Relaxed structures from a DFT study of WOCl4 adsorbed on hydroxylated anatase TiO2(001), with 4.7 terminal OH per nm²

They can include metastable forms and reference structures, such as a clean host or a free molecule. Learned potentials proposed many of the starting structures, and made any amorphous part.

A slab (Cl4H12O79Ti36W), relaxed in r2SCAN+rVV10 with the first 63 atoms held:
132
Lattice="11.3252 0 0 0 11.3252 0 0 0 33" pbc="T T F"
H 8.209 0.358 5
H 1.219 0.565 5.51
H 5.074 3.08 5.616
O 7.602 0.597 5.709
H 11.316 2.146 5.725
O 0.296 0.587 5.818
O 3.492 0.589 5.821
H 3.692 1.567 5.768
H 7.426 2.144 5.76
O 11.254 3.138 5.788
O 4.137 3.077 5.883
O 7.269 3.125 5.881
O 0.017 5.879 6.621
O 3.733 5.895 6.627
O 7.56 5.909 6.598
O 11.28 9.149 6.622
O 3.805 9.166 6.598
O 7.571 9.197 6.658
Ti 11.31 4.165 7.205
Ti 3.755 10.856 7.22
Ti 7.536 10.867 7.233
Ti 3.772 4.221 7.28
Ti 7.527 4.213 7.252
Ti 11.322 10.812 7.269
Ti -0.001 7.499 7.414
Ti 3.772 7.538 7.405
Ti 7.549 7.511 7.417
O 9.453 11.131 7.65
O 5.666 11.151 7.643
O 1.909 3.917 7.657
O 9.411 4.004 7.693
O 5.644 4.198 7.778
O 5.663 7.532 7.775
O 9.434 7.519 7.785
O 1.884 7.566 7.78
O 1.871 10.9 7.752
O 3.765 3.738 9.233
O 7.541 3.722 9.218
O 11.323 3.737 9.187
O 7.551 11.246 9.197
O 11.315 11.25 9.237
O 3.781 11.277 9.204
O 3.774 7.502 9.328
O 7.546 7.479 9.333
O 11.324 7.494 9.337
Ti 1.874 3.714 9.639
Ti 9.431 3.734 9.633
Ti 5.655 11.305 9.639
Ti 9.438 11.298 9.65
Ti 5.659 3.75 9.663
Ti 1.887 7.501 9.727
Ti 5.658 7.518 9.728
Ti 9.437 7.51 9.728
Ti 1.89 11.271 9.658
O 1.877 1.839 10.058
O 5.665 1.846 10.059
O 9.434 1.844 10.06
O 1.883 5.615 10.093
O 5.657 5.631 10.125
O 9.435 5.617 10.103
O 1.894 9.389 10.119
O 5.66 9.404 10.093
O 9.427 9.398 10.096
O 1.896 11.289 11.643
O 5.659 11.291 11.614
O 9.42 11.297 11.635
O 1.867 3.718 11.672
O 5.665 3.727 11.694
O 9.436 3.728 11.677
O 1.887 7.504 11.695
O 5.65 7.521 11.693
O 9.438 7.514 11.687
Ti 1.893 9.404 12.036
Ti 5.658 9.413 12.029
Ti 9.424 9.417 12.025
Ti 1.893 1.843 12.099
Ti 5.658 1.839 12.089
Ti 9.424 1.868 12.089
Ti 1.885 5.589 12.116
Ti 5.662 5.598 12.127
Ti 9.427 5.604 12.121
O 3.773 9.431 12.433
O 7.543 9.402 12.424
O 11.321 9.432 12.415
O 3.771 1.845 12.526
O 7.553 1.822 12.517
O 11.309 1.808 12.527
O 0 5.625 12.548
O 3.767 5.621 12.547
O 7.545 5.628 12.559
O 5.671 1.501 14.004
O 1.881 1.604 14.044
O 1.881 9.434 13.986
O 5.658 9.434 13.983
O 9.435 9.429 13.974
O 9.419 1.719 14.09
O 1.88 5.807 14.08
O 5.645 5.825 14.086
O 9.449 5.847 14.06
Ti 7.544 9.397 14.347
Ti 11.32 9.434 14.316
Ti 3.773 9.425 14.352
Ti 3.779 1.404 14.509
Ti 7.546 1.398 14.495
Ti 11.316 1.43 14.482
Ti 3.779 6.069 14.523
Ti 11.321 6.077 14.513
Ti 7.554 6.059 14.553
O 0.004 7.764 15.045
O 3.755 7.75 15.095
O 7.545 7.776 15.132
O 7.573 11.057 15.123
O 11.311 11.09 15.105
O 3.759 11.04 15.162
O 3.903 2.474 15.899
O 0.062 2.582 15.904
O 7.278 2.489 15.951
H 3.837 3.47 16.01
H 11.231 4.115 15.998
O 3.75 5.015 16.026
O 7.598 5.048 15.979
H 7.575 4.058 16.065
O 11.273 5.118 16.093
H 6.398 2.428 16.353
H 0.686 2.472 16.641
H 3.178 5.286 16.764
Cl 1.699 7.018 17.732
Cl 9.757 7.179 17.79
Cl 1.6 3.879 18.341
Cl 9.699 3.953 18.395
W 11.288 5.596 18.373
O 0.032 5.902 20.02

A slab (Cl4H12O79Ti36W), relaxed in r2SCAN+rVV10 with the first 63 atoms held:
132
Lattice="11.3252 0 0 0 11.3252 0 0 0 33" pbc="T T F"
H 8.209 0.358 5
H 1.219 0.565 5.51
H 5.074 3.08 5.616
O 7.602 0.597 5.709
H 11.316 2.146 5.725
O 0.296 0.587 5.818
O 3.492 0.589 5.821
H 3.692 1.567 5.768
H 7.426 2.144 5.76
O 11.254 3.138 5.788
O 4.137 3.077 5.883
O 7.269 3.125 5.881
O 0.017 5.879 6.621
O 3.733 5.895 6.627
O 7.56 5.909 6.598
O 11.28 9.149 6.622
O 3.805 9.166 6.598
O 7.571 9.197 6.658
Ti 11.31 4.165 7.205
Ti 3.755 10.856 7.22
Ti 7.536 10.867 7.233
Ti 3.772 4.221 7.28
Ti 7.527 4.213 7.252
Ti 11.322 10.812 7.269
Ti -0.001 7.499 7.414
Ti 3.772 7.538 7.405
Ti 7.549 7.511 7.417
O 9.453 11.131 7.65
O 5.666 11.151 7.643
O 1.909 3.917 7.657
O 9.411 4.004 7.693
O 5.644 4.198 7.778
O 5.663 7.532 7.775
O 9.434 7.519 7.785
O 1.884 7.566 7.78
O 1.871 10.9 7.752
O 3.765 3.738 9.233
O 7.541 3.722 9.218
O 11.323 3.737 9.187
O 7.551 11.246 9.197
O 11.315 11.25 9.237
O 3.781 11.277 9.204
O 3.774 7.502 9.328
O 7.546 7.479 9.333
O 11.324 7.494 9.337
Ti 1.874 3.714 9.639
Ti 9.431 3.734 9.633
Ti 5.655 11.305 9.639
Ti 9.438 11.298 9.65
Ti 5.659 3.75 9.663
Ti 1.887 7.501 9.727
Ti 5.658 7.518 9.728
Ti 9.437 7.51 9.728
Ti 1.89 11.271 9.658
O 1.877 1.839 10.058
O 5.665 1.846 10.059
O 9.434 1.844 10.06
O 1.883 5.615 10.093
O 5.657 5.631 10.125
O 9.435 5.617 10.103
O 1.894 9.389 10.119
O 5.66 9.404 10.093
O 9.427 9.398 10.096
O 1.881 11.291 11.623
O 5.649 11.296 11.633
O 9.442 11.3 11.629
O 1.908 3.703 11.657
O 5.64 3.733 11.691
O 9.391 3.716 11.658
O 1.857 7.499 11.716
O 5.67 7.538 11.675
O 9.47 7.507 11.71
Ti 1.867 9.391 12.049
Ti 5.672 9.419 12.049
Ti 1.924 1.819 12.062
Ti 5.63 1.865 12.076
Ti 9.351 1.856 12.061
Ti 1.86 5.566 12.115
Ti 5.66 5.63 12.112
Ti 9.451 5.585 12.126
Ti 9.494 9.41 12.053
O 3.75 1.825 12.526
O 7.516 1.817 12.479
O 11.303 1.886 12.501
O 11.323 5.521 12.501
O 7.547 5.626 12.542
O 3.763 5.654 12.515
O 3.775 9.419 12.45
O 7.578 9.407 12.451
O 0.015 9.451 12.466
O 1.833 1.498 14.024
O 5.647 1.707 14.031
O 9.4 1.71 14.027
O 5.64 6.006 14.011
O 5.677 9.4 14.001
O 9.492 9.512 14.01
O 1.87 9.612 13.984
O 1.908 5.604 14.109
O 9.428 5.619 14.11
Ti 11.304 1.748 14.346
Ti 7.595 9.416 14.345
Ti 3.785 9.455 14.36
Ti 3.758 1.44 14.526
Ti 7.494 1.463 14.481
Ti 7.536 6.045 14.516
Ti 3.751 6.08 14.475
Ti 0.054 9.32 14.467
Ti 11.306 5.743 14.59
O 11.318 7.569 14.59
O 0.025 3.519 14.967
O 3.652 7.769 15.051
O 7.629 7.756 15.071
O 7.519 11.128 15.051
O 3.841 11.08 15.167
O 11.033 11.306 15.28
O 3.71 2.559 15.856
H 0.303 3.606 15.897
O 7.513 2.527 15.975
H 3.835 3.552 15.968
H 7.353 4.068 16.041
O 4.127 5.052 15.967
O 7.249 5.061 15.964
H 5.059 5.1 16.249
O 0.086 5.613 16.405
H 8.129 2.226 16.667
Cl 1.018 9.28 16.792
H 0.242 6.377 16.973
O 9.579 1.247 17.24
Cl 1.248 1.455 17.195
Cl 9.178 9.597 17.162
W 10.731 11.324 17.172
Cl 11.137 10.973 19.391

A slab (Cl4H12O79Ti36W), relaxed in r2SCAN+rVV10 with the first 63 atoms held:
132
Lattice="11.3252 0 0 0 11.3252 0 0 0 33" pbc="T T F"
H 8.209 0.358 5
H 1.219 0.565 5.51
H 5.074 3.08 5.616
O 7.602 0.597 5.709
H 11.316 2.146 5.725
O 0.296 0.587 5.818
O 3.492 0.589 5.821
H 3.692 1.567 5.768
H 7.426 2.144 5.76
O 11.254 3.138 5.788
O 4.137 3.077 5.883
O 7.269 3.125 5.881
O 0.017 5.879 6.621
O 3.733 5.895 6.627
O 7.56 5.909 6.598
O 11.28 9.149 6.622
O 3.805 9.166 6.598
O 7.571 9.197 6.658
Ti 11.31 4.165 7.205
Ti 3.755 10.856 7.22
Ti 7.536 10.867 7.233
Ti 3.772 4.221 7.28
Ti 7.527 4.213 7.252
Ti 11.322 10.812 7.269
Ti -0.001 7.499 7.414
Ti 3.772 7.538 7.405
Ti 7.549 7.511 7.417
O 9.453 11.131 7.65
O 5.666 11.151 7.643
O 1.909 3.917 7.657
O 9.411 4.004 7.693
O 5.644 4.198 7.778
O 5.663 7.532 7.775
O 9.434 7.519 7.785
O 1.884 7.566 7.78
O 1.871 10.9 7.752
O 3.765 3.738 9.233
O 7.541 3.722 9.218
O 11.323 3.737 9.187
O 7.551 11.246 9.197
O 11.315 11.25 9.237
O 3.781 11.277 9.204
O 3.774 7.502 9.328
O 7.546 7.479 9.333
O 11.324 7.494 9.337
Ti 1.874 3.714 9.639
Ti 9.431 3.734 9.633
Ti 5.655 11.305 9.639
Ti 9.438 11.298 9.65
Ti 5.659 3.75 9.663
Ti 1.887 7.501 9.727
Ti 5.658 7.518 9.728
Ti 9.437 7.51 9.728
Ti 1.89 11.271 9.658
O 1.877 1.839 10.058
O 5.665 1.846 10.059
O 9.434 1.844 10.06
O 1.883 5.615 10.093
O 5.657 5.631 10.125
O 9.435 5.617 10.103
O 1.894 9.389 10.119
O 5.66 9.404 10.093
O 9.427 9.398 10.096
O 1.885 11.282 11.637
O 1.871 3.718 11.664
O 5.604 3.746 11.675
O 9.488 3.744 11.662
O 1.895 7.505 11.704
O 5.645 7.515 11.68
O 9.428 7.499 11.675
O 5.705 11.292 11.651
O 9.384 11.282 11.653
Ti 1.886 9.414 12.046
Ti 5.703 9.418 12.043
Ti 9.388 9.41 12.042
Ti 1.881 1.833 12.1
Ti 5.673 1.862 12.107
Ti 9.414 1.868 12.088
Ti 1.88 5.576 12.092
Ti 5.595 5.611 12.089
Ti 9.488 5.604 12.09
O 7.549 1.947 12.43
O 11.301 9.401 12.426
O 3.796 9.457 12.436
O -0.001 1.771 12.494
O 3.757 1.801 12.53
O 3.764 5.631 12.517
O 7.537 5.573 12.529
O 11.322 5.633 12.531
O 7.544 9.333 12.458
O 5.666 1.811 14.044
O 9.447 1.819 14.031
O 1.895 5.67 14.046
O 9.403 9.249 14.026
O 5.689 9.268 14.039
O 1.882 9.541 13.979
O 1.854 1.661 14.07
O 5.649 5.862 14.082
O 9.417 5.855 14.072
Ti 11.315 9.382 14.317
Ti 3.784 9.453 14.322
Ti 7.535 5.688 14.384
Ti 11.319 1.42 14.48
Ti 3.782 1.481 14.524
Ti 7.561 1.732 14.517
Ti 0.021 6.008 14.528
Ti 3.725 6.05 14.509
Ti 7.551 9.488 14.451
O 7.545 11.239 14.485
O 7.534 3.853 14.85
O 0.162 7.73 15.036
O 3.601 7.731 14.98
O 3.859 11.085 15.095
O 11.197 11.069 15.052
O 7.54 7.503 15.276
H 7.477 3.788 15.82
O 3.744 2.505 15.942
O 11.241 2.429 16.032
O 0.016 4.989 15.95
H 3.742 3.485 16.106
H 0.046 3.994 16.052
O 3.783 5.081 16.07
O 7.675 1.833 16.352
H 10.486 2.241 16.607
O 7.423 5.523 16.84
H 7.555 1.047 16.898
H 4.099 5.533 16.864
Cl 7.648 9.79 16.926
W 7.54 7.208 17.177
Cl 9.793 7.381 17.384
Cl 5.268 7.647 17.371
Cl 7.505 7.322 19.486

A slab (Cl4H12O79Ti36W), relaxed in r2SCAN+rVV10 with the first 63 atoms held:
132
Lattice="11.3252 0 0 0 11.3252 0 0 0 33" pbc="T T F"
H 8.209 0.358 5
H 1.219 0.565 5.51
H 5.074 3.08 5.616
O 7.602 0.597 5.709
H 11.316 2.146 5.725
O 0.296 0.587 5.818
O 3.492 0.589 5.821
H 3.692 1.567 5.768
H 7.426 2.144 5.76
O 11.254 3.138 5.788
O 4.137 3.077 5.883
O 7.269 3.125 5.881
O 0.017 5.879 6.621
O 3.733 5.895 6.627
O 7.56 5.909 6.598
O 11.28 9.149 6.622
O 3.805 9.166 6.598
O 7.571 9.197 6.658
Ti 11.31 4.165 7.205
Ti 3.755 10.856 7.22
Ti 7.536 10.867 7.233
Ti 3.772 4.221 7.28
Ti 7.527 4.213 7.252
Ti 11.322 10.812 7.269
Ti -0.001 7.499 7.414
Ti 3.772 7.538 7.405
Ti 7.549 7.511 7.417
O 9.453 11.131 7.65
O 5.666 11.151 7.643
O 1.909 3.917 7.657
O 9.411 4.004 7.693
O 5.644 4.198 7.778
O 5.663 7.532 7.775
O 9.434 7.519 7.785
O 1.884 7.566 7.78
O 1.871 10.9 7.752
O 3.765 3.738 9.233
O 7.541 3.722 9.218
O 11.323 3.737 9.187
O 7.551 11.246 9.197
O 11.315 11.25 9.237
O 3.781 11.277 9.204
O 3.774 7.502 9.328
O 7.546 7.479 9.333
O 11.324 7.494 9.337
Ti 1.874 3.714 9.639
Ti 9.431 3.734 9.633
Ti 5.655 11.305 9.639
Ti 9.438 11.298 9.65
Ti 5.659 3.75 9.663
Ti 1.887 7.501 9.727
Ti 5.658 7.518 9.728
Ti 9.437 7.51 9.728
Ti 1.89 11.271 9.658
O 1.877 1.839 10.058
O 5.665 1.846 10.059
O 9.434 1.844 10.06
O 1.883 5.615 10.093
O 5.657 5.631 10.125
O 9.435 5.617 10.103
O 1.894 9.389 10.119
O 5.66 9.404 10.093
O 9.427 9.398 10.096
O 5.652 11.282 11.598
O 1.919 3.739 11.653
O 5.666 3.723 11.688
O 9.383 3.746 11.662
O 1.893 7.494 11.68
O 5.652 7.523 11.708
O 9.43 7.503 11.674
O 1.833 11.287 11.674
O 9.478 11.29 11.659
Ti 5.657 9.418 12.038
Ti 9.472 9.415 12.044
Ti 5.652 1.817 12.084
Ti 1.858 1.864 12.104
Ti 9.45 1.878 12.097
Ti 1.94 5.602 12.081
Ti 5.667 5.577 12.104
Ti 9.379 5.611 12.089
Ti 1.833 9.408 12.053
O 7.564 9.426 12.43
O 3.745 9.452 12.435
O 3.768 1.818 12.506
O 7.545 1.788 12.492
O 11.311 1.947 12.453
O 0.003 5.57 12.525
O 3.777 5.63 12.522
O 7.544 5.635 12.537
O 11.317 9.329 12.455
O 5.663 1.442 13.979
O 9.462 9.249 14.028
O 1.849 9.261 14.04
O 5.654 9.556 13.971
O 1.892 1.846 14.06
O 9.396 1.874 14.078
O 5.651 5.656 14.072
O 1.888 5.854 14.071
O 9.454 5.892 14.059
Ti 3.758 9.439 14.32
Ti 7.55 9.403 14.325
Ti 0.001 5.701 14.384
Ti 3.771 1.445 14.487
Ti 7.554 1.418 14.461
Ti 11.321 1.75 14.542
Ti 3.814 6.038 14.502
Ti 7.529 6.024 14.537
Ti 11.314 9.502 14.452
O 11.299 11.256 14.463
O 11.307 3.872 14.864
O 3.937 7.719 14.978
O 7.367 7.742 15.035
O 3.646 11.07 15.099
O 7.675 11.067 15.079
O 0.005 7.511 15.278
H 11.289 3.816 15.837
O 4.054 2.496 15.888
O 7.152 2.507 15.893
H 3.894 3.47 16.04
H 7.516 4.036 16.044
O 3.728 5.032 16.045
O 7.62 5.027 15.976
H 6.208 2.493 16.139
O 0.001 1.827 16.36
H 3.346 5.446 16.831
H 0.002 1.057 16.94
O 0.029 5.537 16.856
Cl 0 9.812 16.915
W 11.305 7.226 17.182
Cl 9.065 7.517 17.378
Cl 2.272 7.559 17.378
Cl 0.016 7.355 19.488
